Relaxed structures from a DFT study of Cu on Zr's site in HfZrO4 (P-1)

They can include metastable forms and reference structures, such as a clean host or a free molecule. Learned potentials proposed many of the starting structures, and made any amorphous part.

A periodic cell (CuHf24O96Zr23, charge -2, atomic moments summing to 1 μB), relaxed in r2SCAN:
144
Lattice="4.2063 -10.4216 -5.2528 -4.2767 -10.3946 5.2606 -6.9153 -0.0147 -10.4522" pbc="T T T"
Zr -3.527 -10.633 -14.132
O -2.681 -8.97 -13.108
O -4.289 -6.126 -12.26
O -4.346 -11.299 -12.241
Hf -3.122 -12.789 -11.581
Hf -3.083 -7.679 -11.592
Cu -0.605 -10.295 -11.405
O -4.867 -13.882 -11.266
O -4.859 -8.685 -11.266
O -6.749 -16.893 -10.562
O -1.583 -11.764 -10.552
O -6.724 -11.699 -10.559
O -6.694 -6.503 -10.559
O -6.664 -1.296 -10.582
O -2.028 -9.159 -10.344
O -3.928 -17.356 -9.653
O -3.91 -12.151 -9.657
O -3.872 -6.983 -9.646
Hf -5.615 -13.233 -9.366
Hf -5.591 -8.043 -9.366
Hf -0.459 -8.036 -9.406
Hf -5.603 -2.845 -9.354
Hf -5.666 -18.474 -9.339
Zr -2.699 -10.65 -8.956
Zr -2.695 -5.461 -8.951
Zr -7.845 -15.859 -8.908
Zr -2.735 -15.857 -8.946
Zr -7.836 -10.642 -8.916
Zr -7.816 -5.444 -8.914
O -4.451 -14.733 -8.65
O -4.438 -9.557 -8.653
O 0.697 -9.558 -8.681
O -4.427 -4.371 -8.663
O -1.117 -11.776 -7.954
O -1.099 -6.575 -7.969
O -6.339 -1.49 -8
O -6.233 -16.946 -7.939
O -6.254 -11.776 -7.946
O -6.238 -6.597 -7.946
O -6.763 -14.258 -7.704
O -1.623 -14.259 -7.726
O -6.747 -9.075 -7.708
O -1.603 -9.068 -7.724
O -6.73 -3.922 -7.695
O -3.422 -16.459 -7.005
O -8.555 -11.281 -6.987
O -3.428 -11.292 -7.017
O 1.709 -11.294 -7.041
O -8.541 -6.081 -7.003
O -3.406 -6.102 -7.021
Zr -0.024 -10.199 -6.755
Zr -5.178 -15.398 -6.731
Zr -5.169 -10.202 -6.72
Zr -5.142 -5.001 -6.733
Hf -2.293 -18.011 -6.311
Hf -7.394 -12.801 -6.281
Hf -2.266 -12.803 -6.308
Hf -7.386 -7.609 -6.289
Hf -2.239 -7.608 -6.318
O 1.162 -8.668 -6.06
O -9.131 -8.627 -6.069
O -3.984 -19.012 -6.025
O -9.115 -13.884 -6.022
O -3.987 -13.866 -6.02
O -3.956 -8.686 -6.025
O -3.944 -3.48 -6.03
O -5.833 -16.898 -5.322
O -0.698 -16.894 -5.34
O -5.84 -11.691 -5.317
O -0.693 -11.694 -5.342
O -5.798 -6.495 -5.329
O -0.675 -6.495 -5.349
O -6.304 -14.345 -5.091
O -1.165 -14.333 -5.11
O -6.286 -9.13 -5.096
O -1.149 -9.139 -5.113
O -6.267 -3.947 -5.092
O -1.128 -3.941 -5.112
O -3.013 -17.343 -4.393
O -8.143 -12.199 -4.369
O -3.017 -12.149 -4.406
O 2.122 -12.148 -4.443
O -2.992 -6.958 -4.412
O 2.137 -6.959 -4.44
O -2.969 -1.768 -4.396
Hf -4.755 -13.207 -4.116
Hf 0.424 -13.217 -4.147
Hf -4.727 -8.032 -4.129
Hf 0.428 -8.04 -4.145
Hf -4.709 -2.821 -4.129
Zr -1.83 -15.827 -3.699
Zr -1.817 -10.637 -3.701
Zr -1.797 -5.436 -3.705
Zr -7.074 -10.594 -3.628
O -8.708 -9.528 -3.56
O 1.55 -9.572 -3.456
O -3.565 -14.724 -3.415
O 1.568 -14.749 -3.444
O -3.546 -9.54 -3.421
O -3.53 -4.348 -3.424
O -0.249 -16.973 -2.727
O -5.36 -11.769 -2.693
O -0.244 -11.774 -2.725
O -5.342 -6.552 -2.72
O -0.213 -6.574 -2.732
O -0.763 -19.461 -2.517
O -5.876 -14.257 -2.472
O -0.73 -14.259 -2.486
O -0.739 -9.054 -2.491
O -5.847 -9.032 -2.482
O -0.694 -3.855 -2.491
O -2.552 -16.476 -1.779
O -2.542 -11.283 -1.774
O -2.516 -6.079 -1.78
O -7.623 -11.227 -1.691
Zr -4.291 -15.388 -1.501
Zr 0.86 -15.384 -1.509
Zr -4.29 -10.19 -1.509
Zr 0.869 -10.185 -1.527
Zr -4.253 -4.981 -1.502
Zr 0.901 -5.001 -1.522
Hf -1.381 -18.001 -1.081
Hf -6.513 -12.776 -1.061
Hf -1.369 -12.799 -1.074
Hf -1.353 -7.597 -1.076
Hf -1.329 -2.38 -1.066
O -3.091 -13.87 -0.785
O -3.079 -8.665 -0.798
O -3.056 -3.461 -0.799
O -4.925 -11.687 -0.077
O -0.309 -19.548 0.064
O -0.279 -14.33 0.13
O -5.393 -9.129 0.135
O -0.265 -9.13 0.123
O -0.248 -3.934 0.121
O -2.119 -12.155 0.834
O -2.101 -6.952 0.825
Hf -3.843 -13.228 1.119
Hf -3.828 -8.015 1.104
Zr -6.059 -10.629 1.548
O -2.669 -14.744 1.816
O -2.665 -9.544 1.795
O -4.476 -11.76 2.526
Zr -3.38 -10.167 3.734

A periodic cell (CuHf24O96Zr23, atomic moments summing to 0.9 μB), relaxed in r2SCAN:
144
Lattice="4.2063 -10.4216 -5.2528 -4.2767 -10.3946 5.2606 -6.9153 -0.0147 -10.4522" pbc="T T T"
Zr -3.587 -10.673 -14.163
O -2.375 -9.18 -12.882
O -4.335 -11.319 -12.275
Cu -0.822 -10.303 -12.262
O -4.306 -6.116 -12.257
Hf -3.115 -12.77 -11.56
Hf -3.099 -7.657 -11.505
O -4.859 -13.883 -11.263
O -4.854 -8.691 -11.255
O -6.718 -11.701 -10.564
O -1.577 -11.597 -10.64
O -6.715 -6.501 -10.562
O -6.685 -1.294 -10.571
O -6.728 -16.908 -10.55
O -2.181 -9.002 -10.182
O -3.875 -12.152 -9.66
O -3.931 -6.914 -9.658
O -3.923 -17.381 -9.63
Hf -5.607 -13.231 -9.377
Hf -0.511 -8.087 -9.398
Hf -5.617 -8.026 -9.362
Hf -5.578 -2.842 -9.378
Hf -5.654 -18.426 -9.33
Zr -2.695 -10.596 -8.969
Zr -7.868 -15.848 -8.904
Zr -2.727 -15.839 -8.941
Zr -7.843 -10.64 -8.921
Zr -7.829 -5.435 -8.921
Zr -2.693 -5.446 -8.943
O -4.464 -14.755 -8.662
O 0.697 -9.553 -8.659
O -4.467 -9.545 -8.651
O -4.417 -4.334 -8.649
O -1.129 -11.773 -7.98
O -1.124 -6.592 -7.967
O -6.205 -1.399 -7.97
O -6.303 -17.018 -7.929
O -6.259 -11.777 -7.95
O -6.249 -6.566 -7.941
O -6.757 -14.273 -7.711
O -1.644 -14.265 -7.733
O -6.761 -9.056 -7.703
O -1.597 -9.082 -7.679
O -6.733 -3.855 -7.717
O -3.459 -16.498 -7.03
O -8.566 -11.295 -7.005
O -3.432 -11.289 -7.024
O 1.701 -11.31 -7.043
O -8.561 -6.104 -6.998
O -3.419 -6.086 -7.014
Zr -5.183 -15.398 -6.728
Zr -5.153 -10.191 -6.746
Zr -0.024 -10.2 -6.742
Zr -5.15 -4.985 -6.74
Hf -2.337 -18.049 -6.327
Hf -7.391 -12.807 -6.303
Hf -2.273 -12.798 -6.326
Hf -7.379 -7.599 -6.289
Hf -2.244 -7.601 -6.31
O -4.079 -19.123 -6.051
O -9.109 -13.88 -6.015
O -3.989 -13.883 -6.025
O -9.079 -8.708 -5.952
O -3.97 -8.669 -6.023
O 1.175 -8.689 -6.028
O -3.959 -3.455 -6.038
O -0.735 -16.917 -5.354
O -5.851 -16.866 -5.32
O -5.814 -11.695 -5.33
O -0.704 -11.704 -5.347
O -5.82 -6.479 -5.327
O -0.678 -6.485 -5.342
O -1.18 -14.351 -5.114
O -6.31 -14.327 -5.09
O -6.287 -9.133 -5.093
O -1.149 -9.136 -5.092
O -6.266 -3.901 -5.101
O -1.156 -3.923 -5.126
O -3.065 -17.381 -4.455
O -3.027 -12.155 -4.413
O 2.115 -12.158 -4.436
O -8.14 -12.147 -4.405
O -3.001 -6.948 -4.409
O 2.127 -6.939 -4.445
O -2.974 -1.749 -4.42
Hf -4.738 -13.24 -4.127
Hf 0.39 -13.238 -4.146
Hf -4.717 -8.018 -4.123
Hf 0.418 -8.027 -4.137
Hf -4.71 -2.789 -4.139
Zr -1.852 -15.866 -3.723
Zr -6.917 -10.644 -3.709
Zr -1.825 -10.64 -3.703
Zr -1.814 -5.424 -3.7
O -3.579 -14.757 -3.431
O 1.565 -14.742 -3.433
O -8.683 -9.557 -3.406
O -3.558 -9.54 -3.415
O 1.618 -9.514 -3.418
O -3.549 -4.319 -3.428
O -0.261 -16.975 -2.729
O -5.412 -11.765 -2.698
O -0.242 -11.77 -2.733
O -5.364 -6.566 -2.715
O -0.227 -6.566 -2.729
O -0.754 -19.468 -2.471
O -5.872 -14.252 -2.468
O -0.749 -14.266 -2.497
O -5.857 -9.059 -2.48
O -0.717 -9.06 -2.489
O -0.707 -3.854 -2.503
O -2.572 -16.51 -1.803
O -2.552 -11.293 -1.785
O -7.687 -11.227 -1.78
O -2.537 -6.081 -1.789
Zr -4.294 -15.397 -1.505
Zr 0.848 -15.378 -1.513
Zr -4.273 -10.181 -1.488
Zr 0.865 -10.185 -1.516
Zr -4.272 -4.985 -1.502
Zr 0.892 -5.001 -1.524
Hf -1.392 -17.999 -1.068
Hf -1.373 -12.803 -1.079
Hf -1.361 -7.591 -1.08
Hf -1.339 -2.398 -1.083
Hf -6.524 -12.8 -1.039
O -3.096 -13.88 -0.791
O -3.076 -8.673 -0.785
O -3.062 -3.472 -0.79
O -4.938 -11.684 -0.092
O -0.275 -14.329 0.124
O -5.401 -9.128 0.145
O -0.269 -9.125 0.123
O -0.241 -3.93 0.114
O -0.297 -19.524 0.17
O -2.128 -12.142 0.819
O -2.119 -6.934 0.817
Hf -3.847 -13.217 1.11
Hf -3.835 -8.011 1.111
Zr -6.067 -10.62 1.556
O -2.678 -14.731 1.815
O -2.657 -9.516 1.831
O -4.473 -11.757 2.527
Zr -3.378 -10.182 3.746

A periodic cell (CuHf24O96Zr23, charge +2, atomic moments summing to 0.9 μB), relaxed in r2SCAN:
144
Lattice="4.2063 -10.4216 -5.2528 -4.2767 -10.3946 5.2606 -6.9153 -0.0147 -10.4522" pbc="T T T"
Zr -3.584 -10.63 -14.146
O -2.552 -8.99 -13.056
O -4.371 -11.298 -12.257
O -4.321 -6.093 -12.254
Hf -3.174 -12.788 -11.605
Hf -3.148 -7.605 -11.591
Cu -0.956 -10.013 -11.367
O -4.883 -13.891 -11.267
O -4.86 -8.678 -11.259
O -6.732 -11.697 -10.562
O -1.659 -11.6 -10.634
O -6.71 -6.491 -10.551
O -6.686 -1.283 -10.586
O -6.736 -16.925 -10.538
O -2.061 -9.103 -10.246
O -3.905 -12.177 -9.653
O -3.933 -17.438 -9.563
O -3.879 -6.981 -9.643
Hf -5.637 -13.228 -9.373
Hf -5.62 -8.015 -9.366
Hf -5.612 -2.832 -9.374
Hf -5.772 -18.364 -9.345
Hf -0.463 -7.964 -9.313
Zr -7.895 -15.82 -8.917
Zr -2.747 -15.83 -8.933
Zr -2.75 -10.674 -8.908
Zr -7.838 -10.624 -8.914
Zr -7.831 -5.434 -8.913
Zr -2.717 -5.442 -8.944
O -4.469 -14.749 -8.661
O -4.449 -9.541 -8.655
O 0.688 -9.508 -8.678
O -4.438 -4.349 -8.676
O -1.136 -11.784 -7.994
O -6.367 -1.489 -8.024
O -6.287 -16.909 -7.934
O -6.255 -11.76 -7.945
O -6.247 -6.567 -7.936
O -1.112 -6.559 -7.938
O -1.637 -14.27 -7.737
O -6.771 -14.244 -7.713
O -1.618 -9.056 -7.696
O -6.757 -9.049 -7.705
O -6.75 -3.914 -7.702
O 1.643 -11.352 -7.126
O -3.441 -16.463 -7.007
O -8.562 -11.289 -6.997
O -3.439 -11.305 -7.011
O -8.585 -6.131 -6.984
O -3.417 -6.067 -7.006
Zr -5.15 -10.173 -6.768
Zr -0.047 -10.194 -6.757
Zr -5.162 -4.991 -6.751
Zr -5.198 -15.394 -6.729
Hf -2.284 -17.99 -6.334
Hf -7.406 -12.81 -6.31
Hf -2.266 -12.818 -6.308
Hf -7.409 -7.607 -6.273
Hf -2.249 -7.594 -6.299
O -3.956 -3.374 -6.127
O -4.147 -18.951 -6.048
O -9.118 -13.859 -6.021
O -3.985 -13.891 -5.998
O -3.971 -8.655 -6.025
O 1.153 -8.692 -6.045
O -9.06 -8.767 -5.855
O -0.719 -16.891 -5.362
O -0.727 -11.689 -5.351
O -5.863 -16.873 -5.31
O -5.774 -11.702 -5.333
O -5.855 -6.477 -5.318
O -0.684 -6.472 -5.325
O -6.315 -14.321 -5.085
O -1.172 -14.33 -5.118
O -6.264 -9.141 -5.122
O -1.172 -9.127 -5.097
O -6.232 -3.88 -5.103
O -1.145 -3.92 -5.105
O -3.075 -1.567 -4.649
O 2.085 -12.109 -4.471
O -3.023 -17.354 -4.433
O -3.049 -12.152 -4.396
O -8.129 -12.116 -4.377
O -3.012 -6.938 -4.398
O 2.121 -6.939 -4.449
Hf -4.702 -2.779 -4.171
Hf -4.716 -13.282 -4.125
Hf 0.405 -13.21 -4.146
Hf -4.715 -7.999 -4.129
Hf 0.408 -8.031 -4.134
Zr -6.796 -10.656 -3.834
Zr -1.804 -15.833 -3.717
Zr -1.839 -10.631 -3.704
Zr -1.801 -5.44 -3.675
O -3.509 -4.246 -3.453
O -3.547 -14.761 -3.422
O 1.568 -14.725 -3.421
O -3.626 -9.568 -3.419
O 1.557 -9.528 -3.428
O -8.611 -9.637 -3.332
O -0.25 -16.973 -2.726
O -0.273 -11.761 -2.73
O -5.36 -6.569 -2.708
O -0.224 -6.561 -2.712
O -5.597 -11.789 -2.604
O -0.772 -19.465 -2.509
O -5.827 -14.301 -2.473
O -0.752 -14.257 -2.496
O -5.932 -9.083 -2.481
O -0.765 -9.049 -2.488
O -0.707 -3.836 -2.501
O -8.506 -10.564 -2.308
O -2.555 -16.511 -1.805
O -2.59 -11.299 -1.785
O -2.546 -6.076 -1.802
Zr -4.241 -15.423 -1.492
Zr 0.834 -15.377 -1.522
Zr -4.279 -10.171 -1.475
Zr 0.844 -10.172 -1.521
Zr -4.261 -4.953 -1.508
Zr 0.866 -4.976 -1.509
Hf -1.406 -18.024 -1.081
Hf -1.382 -12.791 -1.081
Hf -1.364 -7.587 -1.071
Hf -1.35 -2.37 -1.076
Hf -6.394 -12.959 -0.97
O -3.106 -13.869 -0.774
O -3.094 -8.67 -0.787
O -3.056 -3.472 -0.782
O -4.916 -11.693 -0.061
O -0.326 -19.531 0.088
O -0.295 -14.337 0.115
O -5.426 -9.114 0.12
O -0.275 -9.114 0.123
O -0.255 -3.917 0.121
O -2.12 -12.134 0.834
O -2.127 -6.924 0.812
Hf -3.816 -13.184 1.145
Hf -3.831 -8.005 1.112
Zr -6.073 -10.599 1.544
O -2.688 -14.721 1.829
O -2.647 -9.49 1.848
O -4.487 -11.734 2.53
Zr -3.387 -10.181 3.743

A periodic cell (CuHf12O48Zr11, charge -3), relaxed in r2SCAN:
72
Lattice="-6.0065 5.1987 -5.2178 -6.0416 -5.2094 -5.2139 -3.3502 0.0228 10.493" pbc="T T T"
O -8.421 -0.933 -7.025
Cu -10.04 0.206 -6.704
Hf -7.363 -2.396 -6.3
Hf -7.407 2.804 -6.267
O -9.102 1.842 -6.001
O -10.982 -1.345 -5.21
O -6.269 -3.964 -5.139
O -6.277 1.257 -5.084
O -11.523 1.386 -4.942
O -8.105 -1.776 -4.373
O -8.091 3.473 -4.365
Hf -9.812 2.348 -4.154
Hf -9.864 -2.79 -4.119
Zr -6.921 -0.254 -3.662
Zr -12.028 -0.206 -3.7
O -8.643 0.854 -3.384
O -5.426 3.737 -2.751
O -10.45 -1.354 -2.653
O -5.295 -1.358 -2.698
O -5.999 -3.778 -2.582
O -5.836 1.303 -2.451
O -10.936 1.329 -2.411
O -7.626 -0.896 -1.751
O -2.492 -0.83 -1.785
O -12.775 -0.857 -1.745
O -7.654 4.345 -1.74
Zr -14.519 0.227 -1.478
Zr -4.253 0.22 -1.488
Zr -9.353 0.219 -1.448
Hf -6.42 -2.468 -1.071
Hf -6.423 2.87 -1.055
O -8.227 -3.441 -0.787
O -8.16 1.745 -0.765
O -3.065 1.749 -0.799
O -4.903 -1.259 -0.09
O -10.067 -1.266 -0.048
O -5.385 1.262 0.141
O -10.488 1.298 0.168
O -7.256 -1.704 0.839
O -7.261 3.504 0.841
O -12.374 -1.78 0.862
Hf -8.948 -2.8 1.123
Hf -8.938 2.398 1.125
Zr -6.041 -0.231 1.538
Zr -11.254 -0.215 1.622
Zr -0.847 -0.204 1.569
O -12.913 0.87 1.648
O -7.812 -4.337 1.815
O -2.679 0.843 1.796
O -7.766 0.895 1.835
O -9.482 -1.357 2.546
O -4.474 -1.37 2.515
O -9.576 3.868 2.522
O -10.11 -3.831 2.755
O -10.072 1.374 2.79
O -4.966 1.381 2.753
O -6.735 -0.833 3.486
Zr -3.358 0.24 3.711
Zr -8.506 0.225 3.75
Hf -5.592 -2.389 4.174
Hf -5.584 2.835 4.181
O -7.349 -3.392 4.381
O -7.312 1.758 4.438
O -4.025 -1.258 5.13
O -9.116 3.938 5.147
O -9.145 -1.26 5.184
O -4.497 1.291 5.361
O -6.336 -1.731 6.077
Hf -8.079 -2.839 6.381
Hf -8.076 2.4 6.368
Zr -5.156 -0.208 6.773
O -6.891 0.881 7.057

A periodic cell (CuHf12O48Zr11, charge -3), relaxed in r2SCAN:
72
Lattice="-6.0065 5.1987 -5.2178 -6.0416 -5.2094 -5.2139 -3.3502 0.0228 10.493" pbc="T T T"
O -8.415 -0.896 -7.005
Cu -10.138 0.221 -6.732
Hf -7.35 -2.367 -6.289
Hf -7.371 2.825 -6.253
O -9.047 1.852 -5.984
O -10.962 -1.34 -5.195
O -6.246 -3.941 -5.119
O -6.242 1.279 -5.064
O -11.464 1.366 -4.968
O -8.082 -1.76 -4.361
O -8.061 3.491 -4.349
Hf -9.777 2.36 -4.152
Hf -9.841 -2.776 -4.102
Zr -12.012 -0.192 -3.687
Zr -6.898 -0.234 -3.646
O -8.615 0.876 -3.37
O -5.276 -1.344 -2.686
O -5.394 3.754 -2.727
O -10.416 -1.345 -2.639
O -5.984 -3.763 -2.547
O -10.92 1.338 -2.404
O -5.809 1.318 -2.43
O -2.461 -0.811 -1.765
O -7.607 -0.876 -1.741
O -12.746 -0.834 -1.722
O -7.623 4.367 -1.718
Zr -14.495 0.248 -1.461
Zr -4.228 0.236 -1.473
Zr -9.338 0.234 -1.436
Hf -6.403 -2.45 -1.059
Hf -6.401 2.879 -1.04
O -8.212 -3.418 -0.774
O -3.049 1.776 -0.794
O -8.143 1.76 -0.75
O -4.879 -1.247 -0.081
O -10.041 -1.251 -0.032
O -10.472 1.32 0.18
O -5.361 1.272 0.16
O -12.339 -1.774 0.885
O -7.225 -1.703 0.857
O -7.235 3.515 0.863
Hf -8.935 -2.779 1.14
Hf -8.918 2.409 1.14
Zr -6.009 -0.219 1.557
Zr -0.822 -0.185 1.587
Zr -11.245 -0.192 1.652
O -12.926 0.865 1.665
O -7.789 -4.323 1.822
O -2.661 0.849 1.805
O -7.744 0.903 1.848
O -4.448 -1.359 2.529
O -9.544 3.889 2.534
O -9.461 -1.341 2.568
O -10.091 -3.811 2.771
O -10.05 1.394 2.805
O -4.945 1.391 2.769
O -6.704 -0.804 3.512
Zr -3.337 0.254 3.726
Zr -8.479 0.243 3.764
Hf -5.566 -2.375 4.186
Hf -5.556 2.851 4.193
O -7.328 -3.366 4.39
O -7.29 1.785 4.446
O -4.004 -1.243 5.145
O -9.124 -1.24 5.2
O -9.08 3.961 5.17
O -4.478 1.305 5.375
O -6.307 -1.731 6.102
Hf -8.061 -2.811 6.393
Hf -8.045 2.417 6.384
Zr -5.129 -0.193 6.789
O -6.871 0.884 7.063

A periodic cell (CuHf24O96Zr23, charge +1), relaxed in r2SCAN:
144
Lattice="4.2063 -10.4216 -5.2528 -4.2767 -10.3946 5.2606 -6.9153 -0.0147 -10.4522" pbc="T T T"
Zr -3.578 -10.701 -14.211
O -2.749 -9.069 -13.023
O -4.384 -11.334 -12.284
O -4.317 -6.082 -12.245
Hf -3.153 -12.806 -11.617
Hf -3.143 -7.562 -11.534
O -4.878 -13.897 -11.275
Cu -0.593 -10.263 -11.308
O -4.826 -8.691 -11.265
O -6.789 -16.865 -10.589
O -6.728 -11.699 -10.565
O -1.562 -11.724 -10.623
O -6.692 -6.495 -10.557
O -6.699 -1.295 -10.615
O -1.922 -9.218 -10.389
O -3.889 -12.169 -9.678
O -3.915 -17.433 -9.607
O -3.867 -6.978 -9.645
Hf -5.732 -18.27 -9.507
Hf -5.627 -13.229 -9.383
Hf -5.608 -8.046 -9.366
Hf -0.458 -8.008 -9.364
Hf -5.62 -2.847 -9.365
Zr -2.717 -10.666 -8.952
Zr -7.91 -15.807 -8.917
Zr -2.733 -15.839 -8.933
Zr -7.85 -10.642 -8.928
Zr -7.825 -5.455 -8.916
Zr -2.696 -5.426 -8.929
O -4.478 -14.766 -8.674
O -4.43 -9.551 -8.662
O 0.683 -9.541 -8.682
O -4.418 -4.329 -8.652
O -5.628 -19.804 -8.149
O -1.141 -11.785 -7.977
O -1.113 -6.563 -7.962
O -6.41 -1.541 -8.035
O -6.307 -16.962 -7.943
O -6.257 -11.771 -7.947
O -6.243 -6.603 -7.942
O -1.646 -14.279 -7.733
O -6.775 -14.247 -7.715
O -6.739 -9.079 -7.705
O -1.631 -9.057 -7.741
O -6.747 -3.961 -7.694
O 1.681 -11.29 -7.063
O -3.452 -16.483 -7.018
O -8.586 -11.311 -7.031
O -3.442 -11.306 -7.031
O -8.592 -6.159 -6.994
O -3.422 -6.094 -7.023
Zr -0.052 -10.2 -6.764
Zr -5.193 -15.395 -6.745
Zr -5.16 -10.208 -6.74
Zr -5.158 -5.004 -6.734
Hf -2.269 -17.999 -6.324
Hf -7.416 -12.793 -6.302
Hf -2.27 -12.813 -6.316
Hf -7.365 -7.627 -6.3
Hf -2.256 -7.604 -6.313
O 1.124 -8.664 -6.07
O -3.973 -19.068 -6.023
O -9.114 -13.873 -6.003
O -3.998 -13.882 -6.03
O -3.996 -8.673 -6.029
O -3.961 -3.473 -6.035
O -9.029 -8.791 -5.882
O -0.71 -16.893 -5.351
O -0.715 -11.696 -5.354
O -5.845 -16.892 -5.317
O -5.841 -11.701 -5.305
O -5.839 -6.506 -5.326
O -0.696 -6.478 -5.345
O -6.323 -14.331 -5.095
O -1.186 -14.336 -5.119
O -6.318 -9.171 -5.064
O -1.176 -9.137 -5.119
O -6.27 -3.931 -5.095
O -1.167 -3.91 -5.124
O 2.079 -12.144 -4.479
O -3.032 -17.348 -4.429
O -3.039 -12.148 -4.421
O -8.216 -12.029 -4.381
O -3.011 -6.955 -4.414
O 2.121 -6.941 -4.446
O -3.007 -1.735 -4.425
Hf 0.387 -13.222 -4.157
Hf -4.734 -13.251 -4.14
Hf -4.724 -8.022 -4.129
Hf 0.41 -8.033 -4.144
Hf -4.711 -2.838 -4.126
Zr -1.84 -15.829 -3.709
Zr -6.885 -10.68 -3.66
Zr -1.833 -10.633 -3.71
Zr -1.806 -5.433 -3.711
O 1.569 -9.541 -3.457
O -3.582 -14.744 -3.426
O 1.566 -14.74 -3.444
O -3.584 -9.546 -3.421
O -3.542 -4.341 -3.431
O -0.274 -16.972 -2.738
O -5.435 -11.764 -2.718
O -0.264 -11.767 -2.738
O -5.357 -6.564 -2.715
O -0.215 -6.56 -2.728
O -0.776 -19.459 -2.528
O -0.752 -14.254 -2.503
O -5.884 -14.238 -2.474
O -0.743 -9.051 -2.502
O -5.895 -9.05 -2.492
O -0.721 -3.844 -2.506
O -2.586 -16.477 -1.8
O -2.571 -11.288 -1.794
O -2.525 -6.082 -1.793
O -7.707 -11.145 -1.712
Zr -4.307 -15.377 -1.494
Zr 0.838 -15.362 -1.547
Zr -4.267 -10.166 -1.489
Zr 0.87 -10.186 -1.544
Zr -4.252 -4.983 -1.503
Zr 0.854 -4.97 -1.514
Hf -1.445 -18.009 -1.109
Hf -1.384 -12.787 -1.083
Hf -1.35 -7.59 -1.083
Hf -1.364 -2.381 -1.102
Hf -6.554 -12.782 -1.038
O -3.103 -13.87 -0.789
O -3.073 -8.669 -0.793
O -3.077 -3.462 -0.806
O -4.959 -11.673 -0.108
O -0.338 -19.509 0.041
O -0.292 -14.317 0.117
O -5.392 -9.111 0.125
O -0.253 -9.121 0.118
O -0.263 -3.926 0.116
O -2.15 -12.119 0.803
O -2.113 -6.935 0.806
Hf -3.866 -13.199 1.097
Hf -3.831 -8 1.105
Zr -6.072 -10.607 1.538
O -2.697 -14.707 1.824
O -2.642 -9.484 1.844
O -4.495 -11.742 2.502
Zr -3.405 -10.181 3.721
